Relaxed point defects in SrZnO2 (Pnma)

Each is one defect in a periodic cell, named by the atoms that it adds and removes. Nearby atoms may have rearranged, and its site needn't be the most stable one. Unless it was free, the lattice is the bulk crystal's, which may come from another functional.

Zn in place of one O atom (O47Sr24Zn25, charge -3, atomic moments summing to 0.5 μB), loosely relaxed in r2SCAN:
96
Lattice="-5.8182 -10.0104 0 5.8182 -10.0104 0 -5.8182 0 11.3308" pbc="T T T"
O -1.811 -10.976 0.411
O -1.811 -7.374 0.411
O -1.444 -17.499 0.48
O -1.463 -14.171 0.463
O 4.374 -10.861 0.48
O -1.463 -4.179 0.463
Zn -0.84 -9.175 1.273
Zn -1.134 -12.46 1.444
Zn -1.135 -5.891 1.444
Zn -1.132 -19.186 1.466
Zn -1.092 -15.823 1.454
Sr 1.871 -14.244 1.485
Sr -3.948 -14.118 1.485
Sr -3.982 -10.811 1.505
Sr -3.982 -7.539 1.505
Zn -1.092 -2.527 1.453
Sr 1.93 -10.908 1.65
Sr 1.93 -7.443 1.65
O 0.357 -12.536 2.728
O 0.357 -5.814 2.728
O 0.352 -15.851 2.759
O -5.466 -12.51 2.758
O -5.485 -9.175 2.778
O -2.534 -15.798 2.944
O -2.549 -9.175 2.941
O -2.534 -2.553 2.944
O -2.552 -12.518 2.955
O 0.381 -9.175 3.007
O 3.306 -9.175 2.988
O -2.552 -5.832 2.955
Sr -1.042 -14.161 4.149
Sr -1.053 -10.821 4.13
Sr -1.053 -7.529 4.13
Sr -1.042 -4.19 4.149
Sr -1.027 -17.513 4.187
Zn -4.008 -15.811 4.224
Zn 1.811 -12.55 4.225
Zn -4.027 -12.491 4.203
Sr -6.845 -10.847 4.188
Zn -4.009 -9.176 4.239
Zn -4.027 -5.859 4.204
Zn 1.844 -9.176 4.302
O -4.416 -14.163 5.206
O -4.429 -10.843 5.228
O -4.429 -7.508 5.228
O -4.417 -4.188 5.206
O 1.495 -10.894 5.256
O 1.495 -7.458 5.255
O -1.44 -15.815 6.053
O -7.259 -12.546 6.053
O -1.348 -12.52 6.081
O -7.274 -9.175 6.127
O -1.347 -9.175 6.098
O -1.348 -5.831 6.081
Zn -1.778 -14.17 7.102
Sr -4.767 -12.533 7.129
Zn -7.626 -10.882 7.104
Zn -1.761 -10.852 7.083
Zn -7.626 -7.468 7.104
Zn -1.762 -7.498 7.083
Sr -4.767 -5.818 7.13
Zn -1.778 -4.181 7.102
Sr -4.76 -15.862 7.152
Sr 1.065 -9.175 7.181
Sr -4.759 -2.489 7.152
Sr -4.792 -9.175 7.33
O -3.228 -10.946 8.314
O -3.229 -7.405 8.315
O -3.281 -17.522 8.404
O -3.26 -14.223 8.355
O -9.099 -10.839 8.404
O -3.26 -4.127 8.355
O -6.197 -11.005 8.481
O -6.197 -7.345 8.481
O -6.174 -14.223 8.562
O -0.354 -10.827 8.574
O -0.354 -7.523 8.574
O -6.174 -4.127 8.562
Zn -4.706 -14.284 9.828
Sr -7.705 -12.519 9.814
Sr -1.838 -12.518 9.837
Sr -7.684 -9.175 9.832
Sr -1.902 -9.175 9.81
Sr -7.705 -5.831 9.814
Sr -1.838 -5.833 9.836
Zn -4.706 -4.066 9.828
Zn -4.717 -17.547 9.874
Zn -4.665 -11.119 9.896
Zn -4.665 -7.23 9.896
Zn -4.717 -0.803 9.874
O -4.418 -15.901 10.882
O -4.166 -12.777 10.882
O -10.193 -9.175 10.884
O -4.166 -5.573 10.882
O -4.418 -2.449 10.883
Zn -4.894 -9.175 10.989
